Relaxed structures from a DFT study of interstitial H in In4AsP3 (P-43m)

They can include metastable forms and reference structures, such as a clean host or a free molecule. Learned potentials proposed many of the starting structures, and made any amorphous part.

A periodic cell (As6HIn24P18, net moment 1 μB), relaxed in HSE06:
49
Lattice="-5.9341 -5.9341 5.9341 -5.9341 5.9341 5.9341 -5.9341 0 -11.8683" pbc="T T T"
In -7.42 1.476 -7.474
P -8.86 -2.986 -5.984
As -5.903 -0.02 -5.965
P -8.876 2.938 -5.97
In -7.408 -1.539 -4.454
In -10.328 1.479 -4.456
In -13.333 4.408 -4.458
In -10.302 -4.423 -4.429
H -8.855 -3.282 -2.981
P -11.86 -2.985 -2.993
P -8.873 -0.028 -2.995
P -2.925 -0.025 -2.991
P -11.839 2.933 -2.998
P -5.902 2.936 -2.994
In -7.445 -4.417 -1.573
In -13.351 1.472 -1.551
In -10.335 -1.538 -1.536
In -4.383 -1.528 -1.529
In -7.412 1.478 -1.539
In -10.347 4.381 -1.519
P -8.881 -2.987 -0.006
As -17.76 -0.008 -0.017
As -11.842 -0.02 -0.03
As -5.901 -0.025 -0.028
P -8.864 2.936 -0.025
In -10.328 -4.463 1.492
In -13.332 -1.551 1.462
In -7.403 -1.531 1.484
In -10.321 1.473 1.477
In -4.394 1.489 1.48
In -7.402 4.414 1.467
P -5.9 -2.995 2.934
P -14.809 -0.071 2.937
P -8.865 -0.026 2.939
P -2.938 -0.028 2.932
P -11.811 2.95 2.931
P -5.902 2.952 2.933
In -7.405 -4.447 4.403
In -10.341 -1.523 4.397
In -4.399 -1.53 4.39
In -7.407 1.489 4.39
P -8.879 -2.987 5.897
As -11.851 -0.002 5.884
As -5.903 -0.025 5.9
P -8.859 2.946 5.906
In -7.419 -1.53 7.401
In -10.331 1.485 7.4
P -8.879 -0.028 8.861
In -10.337 -1.523 10.335

A periodic cell (As6HIn24P18, charge -1), relaxed in HSE06:
49
Lattice="-5.9341 -5.9341 5.9341 -5.9341 5.9341 5.9341 -5.9341 0 -11.8683" pbc="T T T"
In -7.415 1.451 -7.465
P -8.844 -2.988 -6.041
P -8.88 2.928 -5.991
As -5.92 -0.054 -5.936
In -10.327 1.49 -4.46
In -13.303 4.427 -4.476
In -7.455 -1.601 -4.405
In -4.391 1.44 -4.426
In -10.157 -4.309 -4.29
H -8.857 -3.138 -3.001
P -11.911 -2.983 -2.988
P -8.871 0.002 -2.997
P -2.897 -0.035 -2.972
P -11.848 2.921 -3.001
P -5.888 2.922 -2.994
In -7.596 -4.29 -1.721
In -10.29 -1.594 -1.582
In -13.348 1.444 -1.568
In -4.358 -1.534 -1.52
In -7.41 1.491 -1.536
In -10.356 4.352 -1.504
As -11.823 -0.05 -0.057
As -5.906 -0.037 -0.026
P -8.857 2.925 -0.006
P -8.899 -2.987 0.05
As -17.687 0.057 0.057
In -13.32 -1.583 1.446
In -7.376 4.435 1.445
In -7.408 -1.54 1.505
In -10.317 1.448 1.472
In -4.398 1.487 1.48
P -5.901 -3.009 2.936
P -14.807 -0.169 2.937
P -2.937 -0.034 2.918
P -11.754 2.953 2.925
P -5.904 2.958 2.935
P -8.865 -0.036 2.957
In -7.375 -4.47 4.435
In -10.376 -1.502 4.419
In -4.396 -1.538 4.369
In -7.407 1.489 4.395
As -11.93 0.066 5.809
P -8.896 -2.992 5.883
As -5.9 -0.038 5.9
P -8.848 2.941 5.925
In -7.447 -1.538 7.394
In -10.365 1.458 7.371
P -8.905 -0.036 8.845
In -10.362 -1.502 10.358

A periodic cell (As6HIn24P18, charge +1), relaxed in DD-RSH-CAM:
49
Lattice="-5.9341 -5.9341 5.9341 -5.9341 5.9341 5.9341 -5.9341 0 -11.8683" pbc="T T T"
In -7.453 -1.512 -10.327
In -7.559 1.479 -7.333
P -8.833 -2.901 -5.984
As -5.927 0.013 -5.934
P -8.957 3.002 -5.882
In -9.961 -4.757 -4.776
In -7.391 -1.494 -4.391
In -10.374 1.492 -4.41
H -11.459 -3.763 -3.585
P -8.888 0.002 -2.971
P -2.946 -0.001 -2.96
P -5.905 2.938 -2.954
P -11.854 2.975 -2.975
P -12.095 -2.782 -2.753
In -7.397 -4.395 -1.496
In -4.407 -1.493 -1.497
In -13.335 1.509 -1.543
In -7.439 1.511 -1.499
In -10.375 4.417 -1.497
In -10.291 -1.467 -1.449
P -8.882 -2.98 0.014
As -11.869 0.008 0.011
As -5.935 -0.003 -0.005
As -0.043 -0.013 -0.02
P -8.898 2.975 -0.004
In -10.338 -4.44 1.517
In -13.317 -1.556 1.522
In -7.445 -1.486 1.51
In -10.345 1.514 1.508
In -4.437 1.502 1.5
In -7.439 4.433 1.503
P -5.941 -2.96 2.946
P -14.764 -0.044 3.014
P -8.902 0.008 2.971
P -2.984 0.004 2.974
P -11.833 2.973 2.974
P -5.947 2.951 2.951
In -7.447 -4.386 4.405
In -10.361 -1.497 4.421
In -4.464 -1.505 4.403
In -7.445 1.512 4.431
In -4.46 4.405 4.398
P -8.918 -2.972 5.929
As -11.861 0 5.935
As -5.938 -0.002 5.938
P -8.89 2.978 5.941
In -7.532 -1.443 7.4
In -10.364 1.524 7.431
P -8.937 0.028 8.923

A periodic cell (As6HIn24P18, net moment 1 μB), relaxed in DD-RSH-CAM:
49
Lattice="-5.9341 -5.9341 5.9341 -5.9341 5.9341 5.9341 -5.9341 0 -11.8683" pbc="T T T"
In -7.421 1.476 -7.474
P -8.861 -2.987 -5.985
As -5.905 -0.02 -5.963
P -8.877 2.938 -5.971
In -7.41 -1.542 -4.452
In -10.327 1.48 -4.456
In -13.333 4.408 -4.458
In -10.299 -4.422 -4.425
H -8.856 -3.273 -2.983
P -11.861 -2.986 -2.994
P -8.873 -0.028 -2.995
P -2.924 -0.027 -2.99
P -11.84 2.933 -2.999
P -5.902 2.936 -2.994
In -7.448 -4.416 -1.576
In -13.352 1.471 -1.552
In -10.333 -1.541 -1.537
In -4.382 -1.529 -1.528
In -7.413 1.479 -1.539
In -10.348 4.38 -1.518
P -8.881 -2.987 -0.005
As -17.758 -0.005 -0.015
As -11.841 -0.02 -0.032
As -5.901 -0.024 -0.028
P -8.864 2.936 -0.024
In -10.327 -4.464 1.494
In -13.331 -1.552 1.461
In -7.403 -1.532 1.484
In -10.319 1.472 1.478
In -4.393 1.49 1.48
In -7.402 4.415 1.467
P -5.9 -2.996 2.934
P -14.809 -0.075 2.937
P -8.865 -0.027 2.94
P -2.938 -0.029 2.931
P -11.809 2.949 2.931
P -5.902 2.953 2.933
In -7.405 -4.447 4.402
In -10.341 -1.523 4.397
In -4.399 -1.531 4.389
In -7.407 1.49 4.388
P -8.88 -2.987 5.897
As -11.853 0.001 5.882
As -5.903 -0.024 5.899
P -8.858 2.945 5.906
In -7.42 -1.53 7.4
In -10.331 1.485 7.4
P -8.88 -0.029 8.861
In -10.338 -1.523 10.336

A periodic cell (As6HIn24P18, charge -1), relaxed in DD-RSH-CAM:
49
Lattice="-5.9341 -5.9341 5.9341 -5.9341 5.9341 5.9341 -5.9341 0 -11.8683" pbc="T T T"
In -7.415 1.449 -7.464
P -8.847 -2.988 -6.043
P -8.884 2.925 -5.993
As -11.739 -5.864 -5.867
As -5.93 -0.064 -5.93
In -10.329 1.49 -4.458
In -13.299 4.432 -4.483
In -7.457 -1.611 -4.4
In -4.396 1.442 -4.433
In -10.144 -4.308 -4.28
H -8.863 -3.108 -2.998
P -11.912 -2.986 -2.993
P -8.868 -0.002 -2.997
P -2.899 -0.031 -2.979
P -11.855 2.924 -3.003
P -5.885 2.924 -2.992
In -7.607 -4.289 -1.731
In -10.286 -1.602 -1.589
In -13.344 1.442 -1.562
In -4.353 -1.534 -1.521
In -7.41 1.492 -1.536
In -10.358 4.347 -1.502
As -11.813 -0.061 -0.06
P -8.896 -2.985 0.049
As -5.904 -0.037 -0.029
P -8.854 2.93 -0.003
In -13.318 -1.588 1.443
In -7.371 4.438 1.445
In -7.408 -1.537 1.507
In -10.316 1.448 1.47
In -4.397 1.488 1.476
P -5.901 -3.012 2.936
P -14.806 -0.183 2.937
P -2.934 -0.033 2.915
P -11.751 2.949 2.93
P -5.902 2.955 2.936
P -8.87 -0.036 2.961
In -7.371 -4.478 4.436
In -10.378 -1.501 4.426
In -4.397 -1.536 4.367
In -7.408 1.49 4.397
As -11.943 0.076 5.797
P -8.888 -2.995 5.881
As -5.901 -0.035 5.901
P -8.851 2.938 5.929
In -7.449 -1.534 7.397
In -10.372 1.452 7.368
P -8.907 -0.032 8.851
In -10.365 -1.5 10.361

A periodic cell (As6HIn24P18, atomic moments summing to 0.5 μB), relaxed in r2SCAN+rVV10:
49
Lattice="-5.9341 -5.9341 5.9341 -5.9341 5.9341 5.9341 -5.9341 0 -11.8683" pbc="T T T"
In -7.452 1.518 -7.508
P -8.867 -2.989 -5.961
As -5.936 -0.008 -5.982
P -8.898 2.938 -5.939
In -10.314 -4.474 -4.473
In -7.411 -1.522 -4.454
In -10.352 1.455 -4.452
In -13.384 -1.573 -4.412
H -14.518 -2.975 -3.012
P -11.781 -2.997 -2.99
P -8.871 -0.018 -2.986
P -2.936 -0.036 -3.015
P -11.836 2.946 -2.998
In -7.424 -4.438 -1.529
In -10.32 -1.512 -1.511
In -4.407 -1.512 -1.538
In -13.336 1.495 -1.537
In -7.413 1.489 -1.532
In -10.343 4.416 -1.529
P -8.882 -3 -0.01
As -11.849 -0.023 -0.017
As -5.92 -0.027 -0.02
P -8.889 2.946 -0.031
In -10.356 -4.468 1.483
In -13.353 -1.537 1.485
In -7.425 -1.533 1.489
In -10.338 1.489 1.487
In -4.395 1.486 1.481
In -7.41 4.379 1.474
P -11.845 -2.986 2.94
P -5.909 -2.999 2.933
P -2.96 -0.054 2.936
P -14.804 -0.028 2.944
P -8.885 -0.023 2.944
P -11.844 2.948 2.942
P -5.91 2.933 2.951
In -7.419 -4.462 4.381
In -10.344 -1.521 4.399
In -4.421 -1.539 4.414
In -7.416 1.474 4.408
P -8.882 -3 5.881
As -11.855 -0.024 5.907
As -5.935 -0.048 5.923
P -8.883 2.947 5.892
As -5.918 5.908 5.904
In -10.336 1.485 7.398
In -7.417 4.392 7.409
P -8.883 0.003 8.883
In -10.331 -1.531 10.332
